Relaxed structures from a DFT study of these cases:
- tetrakis(dimethylamido)molybdenum adsorbed on a full inhibitor layer of (dimethylamino)trimethylsilane (bound by SiMe3(NMe2) + H* → SiC3H9* + C2H7N; 2.7 per nm²) on amorphous Al2O3 with 7.2 OH per nm²
- the reaction O-[C3H9Si]* + Mo(NMe2)4 → O-Mo(NMe2)3* + [C3H9Si]NMe2 (Mo(NMe2)4 = tetrakis(dimethylamido)molybdenum) at a full inhibitor layer of (dimethylamino)trimethylsilane (bound by SiMe3(NMe2) + H* → SiC3H9* + C2H7N; 2.7 per nm²) on amorphous Al2O3 with 7.2 OH per nm²
- the reaction O-H* + Mo(NMe2)4 → O-Mo(NMe2)3* + HNMe2 (Mo(NMe2)4 = tetrakis(dimethylamido)molybdenum) at a full inhibitor layer of (dimethylamino)trimethylsilane (bound by SiMe3(NMe2) + H* → SiC3H9* + C2H7N; 2.7 per nm²) on amorphous Al2O3 with 7.2 OH per nm²
- tetrakis(dimethylamido)molybdenum adsorbed on a full inhibitor layer of (dimethylamino)trimethylsilane (bound by SiMe3(NMe2) + H* → SiC3H9* + C2H7N; 2.7 per nm²), less one molecule per cell, on amorphous Al2O3 with 7.2 OH per nm²
- the reaction O-H* + Mo(NMe2)4 → O-Mo(NMe2)3* + HNMe2 (Mo(NMe2)4 = tetrakis(dimethylamido)molybdenum) at a full inhibitor layer of (dimethylamino)trimethylsilane (bound by SiMe3(NMe2) + H* → SiC3H9* + C2H7N; 2.7 per nm²), less one molecule per cell, on amorphous Al2O3 with 7.2 OH per nm²
- the reaction O-[C3H9Si]* + Mo(NMe2)4 → O-Mo(NMe2)3* + [C3H9Si]NMe2 (Mo(NMe2)4 = tetrakis(dimethylamido)molybdenum) at a full inhibitor layer of (dimethylamino)trimethylsilane (bound by SiMe3(NMe2) + H* → SiC3H9* + C2H7N; 2.7 per nm²), less one molecule per cell, on amorphous Al2O3 with 7.2 OH per nm²

They can include metastable forms and reference structures, such as a clean host or a free molecule. Learned potentials proposed many of the starting structures, and made any amorphous part.

A slab (Al36C17H62MoN4O61Si3), relaxed in r2SCAN+rVV10 with the first 52 atoms held:
184
Lattice="10.3634 0 0 -0.0736 10.699 0 0 0 32.5" pbc="T T F"
H 0.559 4.656 6
H 9.607 0.713 6.199
H 5.632 10.403 6.731
O 0.467 5.129 6.829
O 9.748 10.666 6.761
H 9.216 6.821 7.071
O 5.081 10.394 7.52
H 5.85 3.325 7.611
H 1.074 0.032 7.696
O 8.667 6.339 7.703
O 9.895 2.857 7.856
O 7.309 9.059 7.923
O 7.394 1.112 8.008
O 5.21 2.731 8.013
O 2.407 3.369 8.13
Al 9.449 4.684 8.081
Al 1.776 5.05 8.104
O 2.843 6.349 8.106
Al 8.641 10.293 8.097
O 1.708 0.529 8.281
Al 1.059 2.227 8.485
Al 5.694 1.061 8.626
O 7.882 4.029 8.639
O 9.609 8.793 8.656
Al 8.473 2.212 8.85
Al 5.698 9.097 8.78
Al 8.071 7.672 8.858
O 3.776 9.044 9.201
Al 3.864 3.176 9.336
O 0.419 4.942 9.326
O 9.387 0.712 9.424
Al 3.141 7.388 9.432
O 4.031 1.361 9.509
O 6.329 7.542 9.528
Al 2.936 10.63 9.5
O 5.972 10.427 9.972
Al 6.879 4.149 10.114
O 0.801 2.328 10.245
O 5.134 4.168 10.174
Al 10.305 8.272 10.16
O 1.593 7.613 10.329
O 9.011 7.104 10.36
O 7.605 2.534 10.503
O 2.728 4.054 10.619
Al 0.226 0.58 10.739
O 4.096 6.629 10.674
Al 0.954 4.024 10.781
O 1.936 10.629 10.955
O 7.274 5.504 11.122
Al 5.875 6.843 11.183
O 9.971 9.604 11.252
Al 4.009 4.947 11.604
Al 5.879 10.122 11.643
Al 8.889 5.925 11.7
O 10.068 4.554 11.956
Al 8.008 1.813 12.09
Al 1.999 7.285 12.084
O 9.73 1.309 12.213
O 6.368 8.45 12.191
O 4.382 10.543 12.509
O 6.878 0.549 12.584
O 2.47 5.65 12.558
O 5.239 5.968 12.613
O 0.294 7.456 12.684
Al 2.546 10.397 12.693
O 4.485 3.6 12.812
Al 10.094 9.154 12.902
O 2.758 8.533 13.078
O 7.599 3.115 13.167
O 2.296 1.444 13.307
O 8.632 5.952 13.5
O 0.894 10.238 13.528
Al 0.379 1.223 13.733
Al 3.5 2.552 13.805
Al 6.012 3.335 13.806
Al 9.713 4.358 13.827
Al 7.073 8.514 13.867
Al 5.351 0.231 14.049
O 8.822 8.635 13.966
Al 2.26 5.399 14.293
Al 5.146 6.143 14.316
O 0.212 2.889 14.38
Al 9.97 7.066 14.446
O 5.049 1.91 14.503
O 0.561 5.533 14.544
O 2.577 3.719 14.812
O 3.505 6.548 14.848
O 6.498 7.15 14.798
O 6.605 9.979 14.789
H 1.618 3.346 14.859
O 6.042 4.721 14.92
O 3.86 10.006 14.924
O 9.454 0.826 14.98
Al 2.864 8.329 14.955
Al 7.652 5.64 15.083
O 1.014 8.049 15.208
O 8.647 4.178 15.321
Al 8.021 10.662 15.681
Al 9.207 2.521 15.756
O 8.864 6.784 15.924
H 3.845 10.14 15.886
O 7.562 1.631 16.17
H 0.906 8.186 16.159
H 8.549 7.617 16.324
O 3.075 8.438 16.711
H 6.871 1.923 16.768
O 8.382 9.509 16.913
H 0.6 5.619 17.185
H 5.394 6.19 17.196
O 9.979 2.619 17.298
H 3.818 5.427 17.444
H 2.992 2.766 17.454
H 0.454 0.541 17.748
H 2.97 1.009 17.7
H 5.367 1.094 17.741
H 5.411 2.876 17.673
H 8.167 5.364 17.715
H 5.934 9.131 17.715
H 1.117 9.626 17.735
H 1.822 4.575 17.934
C 4.518 6.159 17.851
C 0.855 5.058 18.088
Si 3.796 7.879 18.058
C 2.974 1.981 18.224
H 7.418 3.875 18.315
C 0.421 10.279 18.266
C 5.334 2.012 18.36
Si 9.918 3.771 18.448
Si 9.053 9.621 18.42
C 8.225 4.591 18.482
C 5.215 8.994 18.528
H 9.556 7.188 18.6
H 2.032 2.062 18.763
H 4.871 5.786 18.818
H 4.844 9.974 18.844
H 0.969 5.756 18.916
H 6.2 2.005 19.02
H 8.211 1.114 19.077
N 4.109 2.097 19.117
H 1.588 7.627 19.215
C 9.018 7.928 19.195
H 7.992 7.57 19.312
H 0.85 10.463 19.256
H 8.038 5.079 19.441
H 5.762 8.573 19.376
C 8.161 0.105 19.493
C 2.594 7.943 19.486
H 7.04 10.521 19.589
H 2.529 8.977 19.83
C 10.224 3.069 20.158
H 3.186 4.736 20.231
H 9.478 7.954 20.187
H 0.908 2.819 20.349
H 2.929 7.331 20.326
H 9.626 2.18 20.357
H 6.105 3.956 20.36
H 8.594 0.141 20.497
H 9.946 3.823 20.901
H 7.564 3.172 20.979
Mo 4.017 2.062 21.08
C 2.759 4.732 21.237
H 1.723 5.091 21.159
C 6.57 3.549 21.26
H 4.215 9.04 21.463
H 1.857 9.681 21.69
H 5.471 10.266 21.732
N 3.587 0.319 21.808
N 5.749 2.492 21.816
N 2.805 3.394 21.799
H 1.526 0.701 21.905
H 3.311 5.455 21.856
H 6.718 4.373 21.973
C 4.471 9.944 22.029
C 2.164 10.617 22.177
H 7.225 1.684 23.085
C 6.21 2.103 23.139
C 2.232 3.354 23.13
H 1.155 3.575 23.097
H 4.503 9.666 23.093
H 2.09 10.453 23.263
H 5.551 1.345 23.562
H 2.361 2.365 23.571
H 6.247 2.96 23.827
H 2.699 4.094 23.797

A slab (Al36C17H62MoN4O61Si3), relaxed in r2SCAN+rVV10 with the first 52 atoms held:
184
Lattice="10.3634 0 0 -0.0736 10.699 0 0 0 32.5" pbc="T T F"
H 0.559 4.656 6
H 9.607 0.713 6.199
H 5.632 10.403 6.731
O 0.467 5.129 6.829
O 9.748 10.666 6.761
H 9.216 6.821 7.071
O 5.081 10.394 7.52
H 5.85 3.325 7.611
H 1.074 0.032 7.696
O 8.667 6.339 7.703
O 9.895 2.857 7.856
O 7.309 9.059 7.923
O 7.394 1.112 8.008
O 5.21 2.731 8.013
O 2.407 3.369 8.13
Al 9.449 4.684 8.081
Al 1.776 5.05 8.104
O 2.843 6.349 8.106
Al 8.641 10.293 8.097
O 1.708 0.529 8.281
Al 1.059 2.227 8.485
Al 5.694 1.061 8.626
O 7.882 4.029 8.639
O 9.609 8.793 8.656
Al 8.473 2.212 8.85
Al 5.698 9.097 8.78
Al 8.071 7.672 8.858
O 3.776 9.044 9.201
Al 3.864 3.176 9.336
O 0.419 4.942 9.326
O 9.387 0.712 9.424
Al 3.141 7.388 9.432
O 4.031 1.361 9.509
O 6.329 7.542 9.528
Al 2.936 10.63 9.5
O 5.972 10.427 9.972
Al 6.879 4.149 10.114
O 0.801 2.328 10.245
O 5.134 4.168 10.174
Al 10.305 8.272 10.16
O 1.593 7.613 10.329
O 9.011 7.104 10.36
O 7.605 2.534 10.503
O 2.728 4.054 10.619
Al 0.226 0.58 10.739
O 4.096 6.629 10.674
Al 0.954 4.024 10.781
O 1.936 10.629 10.955
O 7.274 5.504 11.122
Al 5.875 6.843 11.183
O 9.971 9.604 11.252
Al 4.009 4.947 11.604
Al 5.877 10.12 11.639
Al 8.89 5.925 11.7
O 10.063 4.552 11.951
Al 8.002 1.815 12.094
Al 1.998 7.281 12.084
O 9.723 1.308 12.206
O 6.372 8.456 12.191
O 4.383 10.543 12.497
O 6.869 0.548 12.592
O 2.475 5.651 12.564
O 5.241 5.967 12.611
O 0.292 7.454 12.682
Al 2.547 10.397 12.701
O 4.489 3.601 12.81
Al 10.097 9.152 12.901
O 2.756 8.53 13.078
O 7.595 3.115 13.175
O 2.292 1.444 13.298
O 8.631 5.943 13.504
O 0.888 10.24 13.539
Al 0.366 1.226 13.725
Al 3.498 2.551 13.794
Al 6.008 3.345 13.814
Al 9.705 4.355 13.824
Al 7.081 8.53 13.866
Al 5.363 0.242 14.031
O 8.828 8.629 13.968
Al 2.262 5.399 14.302
Al 5.151 6.152 14.312
O 0.211 2.891 14.362
Al 9.969 7.059 14.446
O 5.05 1.913 14.501
O 0.558 5.526 14.532
H 1.616 3.343 14.843
O 2.576 3.714 14.801
O 6.511 7.155 14.771
O 6.608 9.992 14.809
O 6.039 4.73 14.932
O 3.515 6.547 14.855
O 3.831 10.032 14.89
O 9.41 0.851 14.957
Al 2.863 8.328 14.955
Al 7.653 5.642 15.089
O 1.019 8.027 15.212
O 8.643 4.173 15.338
Al 8.02 10.676 15.717
Al 9.233 2.532 15.77
H 3.763 10.27 15.826
O 8.869 6.765 15.936
H 0.945 8.086 16.175
O 7.604 1.631 16.309
H 8.567 7.596 16.349
O 3.054 8.419 16.708
O 8.436 9.516 16.924
H 7.008 1.899 17.012
H 0.76 5.563 16.982
H 6.222 7.863 17.102
O 10.157 2.61 17.221
H 5.289 10.586 17.293
H 2.214 4.638 17.408
H 0.611 0.576 17.583
H 5.274 6.443 17.601
H 1.237 9.64 17.562
C 1.263 5.025 17.788
C 5.541 7.473 17.86
Si 4.021 8.554 18.004
H 3.818 0.338 18.057
C 0.581 10.32 18.11
C 4.591 10.343 18.103
H 8.403 4.919 18.3
Si 0.159 3.649 18.414
Si 9.231 9.639 18.369
H 9.873 7.237 18.478
H 6.118 3.585 18.633
H 1.488 5.74 18.583
H 4.594 2.677 18.651
H 6.082 7.446 18.81
H 5.116 10.547 19.036
C 8.949 4.402 19.096
C 9.341 7.939 19.124
H 1.055 10.511 19.078
H 8.357 1.1 19.15
C 5.496 2.905 19.24
H 8.355 7.513 19.324
H 6.045 1.974 19.398
H 2.009 2.324 19.426
C 8.372 0.073 19.527
H 8.289 3.645 19.527
H 2.833 7.051 19.57
C 3.127 8.102 19.58
H 3.616 4.709 19.713
H 2.229 8.701 19.738
H 7.268 10.445 19.685
C 1.073 2.761 19.786
H 5.191 5.507 19.84
H 9.156 5.14 19.875
H 9.883 7.983 20.073
H 0.475 1.959 20.228
C 4.519 4.794 20.336
H 3.784 8.246 20.442
H 8.859 0.094 20.507
N 5.144 3.494 20.517
H 1.323 3.467 20.582
H 4.269 0.607 21.101
H 4.226 5.212 21.302
H 5.314 9.941 21.305
H 9.353 3.675 21.741
C 4.899 0.081 21.823
H 8.62 2.083 22.012
Mo 5.749 2.914 22.275
H 2.832 3.236 22.257
N 5.89 0.981 22.387
C 8.758 3.076 22.443
H 8.137 5.671 22.358
H 4.176 10.342 22.597
N 7.47 3.689 22.725
H 7.238 10.203 22.887
C 7.629 5.076 23.132
C 3.009 3.439 23.315
H 6.654 5.527 23.33
C 6.713 0.292 23.367
H 9.351 2.972 23.365
N 4.439 3.502 23.575
H 2.518 4.39 23.568
H 7.397 0.993 23.848
H 2.517 2.649 23.903
H 8.231 5.152 24.049
H 6.032 10.508 24.146
C 4.72 3.693 24.987
H 5.798 3.712 25.153
H 4.301 4.645 25.345
H 4.287 2.894 25.605

A slab (Al36C17H62MoN4O61Si3), relaxed in r2SCAN+rVV10 with the first 52 atoms held:
184
Lattice="10.3634 0 0 -0.0736 10.699 0 0 0 32.5" pbc="T T F"
H 0.559 4.656 6
H 9.607 0.713 6.199
H 5.632 10.403 6.731
O 0.467 5.129 6.829
O 9.748 10.666 6.761
H 9.216 6.821 7.071
O 5.081 10.394 7.52
H 5.85 3.325 7.611
H 1.074 0.032 7.696
O 8.667 6.339 7.703
O 9.895 2.857 7.856
O 7.309 9.059 7.923
O 7.394 1.112 8.008
O 5.21 2.731 8.013
O 2.407 3.369 8.13
Al 9.449 4.684 8.081
Al 1.776 5.05 8.104
O 2.843 6.349 8.106
Al 8.641 10.293 8.097
O 1.708 0.529 8.281
Al 1.059 2.227 8.485
Al 5.694 1.061 8.626
O 7.882 4.029 8.639
O 9.609 8.793 8.656
Al 8.473 2.212 8.85
Al 5.698 9.097 8.78
Al 8.071 7.672 8.858
O 3.776 9.044 9.201
Al 3.864 3.176 9.336
O 0.419 4.942 9.326
O 9.387 0.712 9.424
Al 3.141 7.388 9.432
O 4.031 1.361 9.509
O 6.329 7.542 9.528
Al 2.936 10.63 9.5
O 5.972 10.427 9.972
Al 6.879 4.149 10.114
O 0.801 2.328 10.245
O 5.134 4.168 10.174
Al 10.305 8.272 10.16
O 1.593 7.613 10.329
O 9.011 7.104 10.36
O 7.605 2.534 10.503
O 2.728 4.054 10.619
Al 0.226 0.58 10.739
O 4.096 6.629 10.674
Al 0.954 4.024 10.781
O 1.936 10.629 10.955
O 7.274 5.504 11.122
Al 5.875 6.843 11.183
O 9.971 9.604 11.252
Al 4.009 4.947 11.604
Al 5.878 10.119 11.639
Al 8.889 5.925 11.7
O 10.064 4.554 11.952
Al 8.002 1.814 12.094
Al 1.999 7.281 12.084
O 9.722 1.307 12.206
O 6.375 8.455 12.19
O 4.383 10.545 12.498
O 6.872 0.545 12.592
O 2.474 5.65 12.564
O 5.241 5.967 12.611
O 0.293 7.455 12.683
Al 2.548 10.397 12.7
O 4.488 3.602 12.811
Al 10.096 9.153 12.902
O 2.754 8.531 13.079
O 7.592 3.113 13.176
O 2.293 1.444 13.299
O 8.632 5.945 13.504
O 0.888 10.24 13.538
Al 0.366 1.226 13.724
Al 3.498 2.552 13.795
Al 6.006 3.344 13.815
Al 9.709 4.357 13.825
Al 7.082 8.53 13.866
Al 5.362 0.241 14.033
O 8.829 8.63 13.969
Al 2.264 5.399 14.302
Al 5.151 6.152 14.312
O 0.212 2.891 14.362
Al 9.97 7.062 14.447
O 5.048 1.913 14.502
O 0.559 5.528 14.532
H 1.616 3.343 14.846
O 2.576 3.713 14.804
O 6.511 7.155 14.773
O 6.609 9.992 14.809
O 6.04 4.73 14.931
O 3.515 6.546 14.854
O 3.829 10.033 14.892
O 9.409 0.851 14.955
Al 2.864 8.328 14.955
Al 7.653 5.643 15.089
O 1.02 8.029 15.212
O 8.644 4.173 15.336
Al 8.02 10.677 15.717
Al 9.232 2.531 15.767
H 3.764 10.269 15.829
O 8.87 6.766 15.937
H 0.946 8.091 16.175
O 7.601 1.634 16.303
H 8.567 7.596 16.351
O 3.056 8.413 16.709
O 8.433 9.524 16.932
H 7.012 1.896 17.013
H 0.748 5.559 16.988
H 6.213 7.741 17.135
O 10.154 2.608 17.219
H 5.345 10.497 17.251
H 2.197 4.641 17.447
H 0.614 0.579 17.593
H 5.198 6.361 17.617
H 1.238 9.642 17.57
C 1.238 5.028 17.807
C 5.505 7.379 17.882
H 3.909 0.314 18.044
Si 4.025 8.521 18.005
C 0.583 10.321 18.118
C 4.658 10.291 18.08
H 8.365 4.915 18.25
Si 0.125 3.651 18.417
Si 9.23 9.647 18.377
H 9.861 7.242 18.493
H 4.548 2.725 18.606
H 1.448 5.749 18.601
H 6.028 3.699 18.721
H 6.027 7.326 18.841
H 5.212 10.488 18.998
H 8.348 1.111 19.146
C 8.896 4.401 19.058
C 9.321 7.946 19.131
H 1.056 10.51 19.087
C 5.418 2.945 19.246
H 6.003 2.028 19.349
H 8.328 7.526 19.308
C 8.385 0.091 19.538
H 1.953 2.345 19.502
H 8.232 3.636 19.471
H 2.823 7.05 19.585
C 3.108 8.104 19.578
H 2.203 8.697 19.707
H 7.29 10.457 19.735
C 0.995 2.766 19.819
H 3.405 4.593 19.82
H 9.077 5.137 19.845
H 4.934 5.465 20.007
H 9.844 7.981 20.092
H 0.387 1.952 20.222
H 3.748 8.272 20.449
H 8.901 0.134 20.502
C 4.3 4.685 20.453
N 4.993 3.409 20.553
H 1.196 3.467 20.635
H 4.324 0.4 21.032
H 5.447 9.799 21.211
H 3.981 5.024 21.441
C 4.904 10.595 21.747
H 9.226 3.73 21.759
H 8.546 2.098 21.898
N 5.904 0.841 22.341
Mo 5.651 2.768 22.273
H 2.742 2.897 22.274
C 8.651 3.058 22.408
H 7.9 5.634 22.475
H 4.276 10.099 22.502
N 7.34 3.6 22.734
H 7.306 10.124 22.865
C 7.439 4.967 23.22
C 6.744 0.191 23.335
H 9.245 2.898 23.321
C 2.905 3.092 23.336
H 6.446 5.351 23.461
N 4.327 3.25 23.601
H 2.348 4.003 23.603
H 7.394 0.922 23.817
H 2.467 2.262 23.91
H 8.055 5.019 24.129
H 6.076 10.385 24.111
C 4.595 3.425 25.018
H 5.67 3.492 25.191
H 4.131 4.349 25.392
H 4.196 2.595 25.619

A slab (Al36C9H38O61Si3), relaxed in r2SCAN+rVV10 with the first 52 atoms held:
147
Lattice="10.3634 0 0 -0.0736 10.699 0 0 0 27.5" pbc="T T F"
H 0.559 4.656 6
H 9.607 0.713 6.199
H 5.632 10.403 6.731
O 0.467 5.129 6.829
O 9.748 10.666 6.761
H 9.216 6.821 7.071
O 5.081 10.394 7.52
H 5.85 3.325 7.611
H 1.074 0.032 7.696
O 8.667 6.339 7.703
O 9.895 2.857 7.856
O 7.309 9.059 7.923
O 7.394 1.112 8.008
O 5.21 2.731 8.013
O 2.407 3.369 8.13
Al 9.449 4.684 8.081
Al 1.776 5.05 8.104
O 2.843 6.349 8.106
Al 8.641 10.293 8.097
O 1.708 0.529 8.281
Al 1.059 2.227 8.485
Al 5.694 1.061 8.626
O 7.882 4.029 8.639
O 9.609 8.793 8.656
Al 8.473 2.212 8.85
Al 5.698 9.097 8.78
Al 8.071 7.672 8.858
O 3.776 9.044 9.201
Al 3.864 3.176 9.336
O 0.419 4.942 9.326
O 9.387 0.712 9.424
Al 3.141 7.388 9.432
O 4.031 1.361 9.509
O 6.329 7.542 9.528
Al 2.936 10.63 9.5
O 5.972 10.427 9.972
Al 6.879 4.149 10.114
O 0.801 2.328 10.245
O 5.134 4.168 10.174
Al 10.305 8.272 10.16
O 1.593 7.613 10.329
O 9.011 7.104 10.36
O 7.605 2.534 10.503
O 2.728 4.054 10.619
Al 0.226 0.58 10.739
O 4.096 6.629 10.674
Al 0.954 4.024 10.781
O 1.936 10.629 10.955
O 7.274 5.504 11.122
Al 5.875 6.843 11.183
O 9.971 9.604 11.252
Al 4.009 4.947 11.604
Al 5.878 10.119 11.639
Al 8.89 5.925 11.7
O 10.065 4.554 11.953
Al 8.002 1.814 12.093
Al 1.999 7.282 12.085
O 9.723 1.309 12.205
O 6.372 8.454 12.19
O 4.383 10.542 12.497
O 6.871 0.547 12.59
O 2.474 5.651 12.565
O 5.241 5.968 12.612
O 0.293 7.454 12.684
Al 2.548 10.396 12.701
O 4.487 3.603 12.811
Al 10.096 9.152 12.902
O 2.757 8.53 13.081
O 7.592 3.114 13.173
O 2.292 1.446 13.297
O 8.631 5.944 13.503
O 0.888 10.24 13.537
Al 0.367 1.226 13.722
Al 3.496 2.553 13.795
Al 6.006 3.344 13.814
Al 9.708 4.357 13.826
Al 7.078 8.524 13.865
Al 5.361 0.242 14.03
O 8.826 8.631 13.967
Al 2.262 5.4 14.303
Al 5.149 6.151 14.314
O 0.21 2.89 14.365
Al 9.97 7.061 14.449
O 5.048 1.913 14.501
O 0.559 5.527 14.538
O 2.576 3.715 14.807
O 6.508 7.153 14.78
O 6.603 9.986 14.803
O 9.41 0.846 14.947
H 1.617 3.344 14.851
O 6.038 4.729 14.932
O 3.513 6.546 14.86
O 3.831 10.036 14.893
Al 2.865 8.329 14.958
Al 7.652 5.642 15.088
O 1.02 8.03 15.215
O 8.641 4.171 15.334
Al 8.021 10.665 15.699
Al 9.223 2.525 15.759
H 3.764 10.271 15.83
O 8.867 6.766 15.934
H 0.939 8.098 16.177
O 7.587 1.621 16.276
H 8.562 7.599 16.341
O 3.065 8.427 16.709
O 8.437 9.503 16.904
H 6.993 1.88 16.981
H 0.65 5.568 17.066
O 10.111 2.592 17.23
H 6.238 7.937 17.223
H 2.08 4.631 17.533
H 5.23 10.634 17.471
H 1.199 9.659 17.567
H 0.574 0.589 17.67
H 5.312 6.491 17.683
C 1.122 5.024 17.887
C 5.534 7.53 17.95
Si 3.972 8.557 18.046
H 3.686 0.333 18.095
H 8.258 4.93 18.222
C 0.547 10.309 18.153
C 4.473 10.368 18.219
Si 0.001 3.636 18.45
Si 9.195 9.618 18.368
H 9.854 7.22 18.488
H 1.329 5.731 18.693
H 6.029 7.513 18.925
C 8.724 4.346 19.021
H 8.25 1.057 19.1
C 9.287 7.913 19.113
H 1.025 10.448 19.127
H 4.908 10.586 19.197
H 8.031 3.552 19.313
H 8.295 7.48 19.258
C 8.28 0.038 19.492
H 1.772 2.313 19.577
H 3.024 6.912 19.623
C 3.033 8.003 19.564
H 1.998 8.346 19.569
H 7.181 10.379 19.606
C 0.818 2.75 19.879
H 8.843 5.01 19.88
H 9.779 7.95 20.089
H 0.191 1.944 20.266
H 8.727 0.084 20.488
H 3.515 8.374 20.473
H 1.016 3.443 20.702

A slab (Al36C17H62MoN4O61Si3), relaxed in r2SCAN+rVV10 with the first 52 atoms held:
184
Lattice="10.3634 0 0 -0.0736 10.699 0 0 0 32.5" pbc="T T F"
H 0.559 4.656 6
H 9.607 0.713 6.199
H 5.632 10.403 6.731
O 0.467 5.129 6.829
O 9.748 10.666 6.761
H 9.216 6.821 7.071
O 5.081 10.394 7.52
H 5.85 3.325 7.611
H 1.074 0.032 7.696
O 8.667 6.339 7.703
O 9.895 2.857 7.856
O 7.309 9.059 7.923
O 7.394 1.112 8.008
O 5.21 2.731 8.013
O 2.407 3.369 8.13
Al 9.449 4.684 8.081
Al 1.776 5.05 8.104
O 2.843 6.349 8.106
Al 8.641 10.293 8.097
O 1.708 0.529 8.281
Al 1.059 2.227 8.485
Al 5.694 1.061 8.626
O 7.882 4.029 8.639
O 9.609 8.793 8.656
Al 8.473 2.212 8.85
Al 5.698 9.097 8.78
Al 8.071 7.672 8.858
O 3.776 9.044 9.201
Al 3.864 3.176 9.336
O 0.419 4.942 9.326
O 9.387 0.712 9.424
Al 3.141 7.388 9.432
O 4.031 1.361 9.509
O 6.329 7.542 9.528
Al 2.936 10.63 9.5
O 5.972 10.427 9.972
Al 6.879 4.149 10.114
O 0.801 2.328 10.245
O 5.134 4.168 10.174
Al 10.305 8.272 10.16
O 1.593 7.613 10.329
O 9.011 7.104 10.36
O 7.605 2.534 10.503
O 2.728 4.054 10.619
Al 0.226 0.58 10.739
O 4.096 6.629 10.674
Al 0.954 4.024 10.781
O 1.936 10.629 10.955
O 7.274 5.504 11.122
Al 5.875 6.843 11.183
O 9.971 9.604 11.252
Al 4.009 4.947 11.604
Al 8.888 5.915 11.694
Al 5.898 10.144 11.671
O 10.013 4.481 11.931
Al 8.016 1.819 12.092
Al 1.987 7.261 12.066
O 9.752 1.339 12.208
O 6.346 8.479 12.229
O 2.44 5.621 12.527
O 6.935 0.544 12.605
O 5.227 5.958 12.589
O 0.277 7.435 12.65
O 4.389 10.542 12.575
Al 2.558 10.35 12.702
O 4.557 3.584 12.801
Al 10.069 9.145 12.906
O 2.713 8.52 13.079
O 2.323 1.481 13.208
O 7.716 3.173 13.182
O 8.572 5.906 13.482
Al 0.547 1.331 13.552
O 0.83 10.296 13.563
Al 3.555 2.55 13.756
Al 6.084 3.311 13.844
Al 9.48 4.206 13.793
Al 7.054 8.609 13.947
O 8.799 8.594 13.913
Al 5.245 0.172 14.184
Al 2.177 5.358 14.254
Al 5.138 6.132 14.28
O 0.461 5.375 14.411
Al 9.924 6.973 14.362
O 5.051 1.896 14.522
O -0.008 2.667 14.522
O 2.57 3.675 14.763
O 3.478 6.462 14.783
O 6.47 7.163 14.754
O 6.044 4.73 14.899
H 1.692 3.293 15.011
Al 2.839 8.222 14.976
O 6.414 9.932 14.992
O 3.622 10.021 14.957
Al 7.613 5.717 15.111
O 1.015 7.876 15.158
O 8.581 4.251 15.415
O 8.139 1.365 15.79
H 0.781 10.203 15.792
O 8.867 6.83 15.88
H 3.478 10.273 15.883
Al 9.166 2.692 16.004
H 0.93 7.848 16.125
H 8.627 7.702 16.272
Al 7.382 0 16.524
H 0.65 5.489 16.534
H 4.547 3.585 16.607
O 3.058 8.124 16.719
C 0.801 10.543 16.824
H 0.762 0.93 16.864
O 8.482 9.438 16.931
H 5.567 6.214 17.129
H 6.282 7.844 17.141
H 2.594 2.331 17.199
H 2.024 4.599 17.209
H 6.122 3.108 17.282
H 1.773 10.291 17.257
H 4.762 1.349 17.502
O 10.036 2.881 17.476
C 5.078 3.309 17.523
C 1.155 5.214 17.456
C 5.645 7.153 17.69
H 8.428 5.744 17.833
O 6.444 0.391 17.924
H 1.513 6.109 17.944
H -0.025 7.328 17.946
Si 9.799 9.771 17.86
N 4.492 2.109 18.132
Si 3.931 7.812 18.054
C 3.04 2.217 18.194
H 5.028 4.153 18.209
H 4.321 10.195 18.205
Si 10.286 4.195 18.418
H 6.14 6.906 18.632
C -0.012 8.172 18.631
H 2.611 1.34 18.675
H 7.853 4.322 18.722
C 8.648 5.073 18.661
H 2.767 3.093 18.777
H 9.219 1.222 18.904
C 3.977 9.444 18.917
H 3.381 5.547 19.024
H 0.99 8.265 19.053
C 9.624 0.273 19.253
H 6.985 8.961 19.31
H 2.993 9.725 19.296
C 3.331 6.586 19.351
H 9.668 7.914 19.443
H 8.619 5.665 19.578
H 0.252 0.482 19.675
Mo 5.802 0.941 19.769
H 2.341 6.763 19.77
H 4.667 9.41 19.758
H 8.912 10.586 20.043
C 0.611 3.797 20.12
H 4.943 3.834 20.099
H 1.679 4 20.192
H 4.053 6.699 20.169
N 6.624 2.595 20.388
H 0.444 2.759 20.41
H 6.456 4.713 20.371
C 7.019 9.007 20.398
C 5.88 3.818 20.645
H 8.014 8.688 20.734
H 3.51 2.785 20.806
H 8.436 3.573 20.826
H 6.304 8.276 20.813
H 8.5 1.811 20.949
H 0.125 4.428 20.868
N 6.731 10.359 20.85
N 4.316 0.864 21.116
H 2.305 1.52 21.062
C 7.878 2.682 21.124
C 3.307 1.873 21.354
H 2.924 9.964 21.596
H 5.642 3.898 21.717
H 4.643 9.622 21.847
C 3.886 10.401 21.909
H 7.689 2.772 22.205
C 7.13 10.513 22.241
H 8.224 10.543 22.344
H 3.251 2.125 22.423
H 6.787 0.732 22.652
H 6.775 9.668 22.845
H 3.773 10.685 22.965
